Relaxed crystal structures

V2OF3 (Amm2), relaxed in r2SCAN+U:
{"group": "Amm2", "cell": {"a": 3.157, "b": 6.784, "c": 6.528}, "sites": [["V", "2a", 0, 0, 0], ["V", "2b", 0.5, 0, 0.464], ["O", "2a", 0, 0, 0.2867], ["F", "2a", 0, 0, 0.683], ["F", "4e", 0.5, 0.1949, 0.9839]]}

NaV2F6 (P42nm), relaxed in r2SCAN+U:
{"group": "P4_2nm", "cell": {"a": 4.821, "c": 9.57}, "sites": [["Na", "2a", 0, 0, 0.997], ["V", "2a", 0, 0, 0.3286], ["V", "2a", 0, 0, 0.6646], ["F", "4c", 0.3188, 0.3188, 0.0013], ["F", "4c", 0.2983, 0.2983, 0.3151], ["F", "4c", 0.288, 0.288, 0.6742]]}

NaV2F6 (P312), relaxed in r2SCAN+U:
{"group": "P312", "cell": {"a": 5.313, "c": 4.77}, "sites": [["Na", "1a", 0, 0, 0], ["V", "1d", "1/3", "2/3", 0.5], ["V", "1f", "2/3", "1/3", 0.5], ["F", "6l", 0.3612, 0.0139, 0.2795]]}
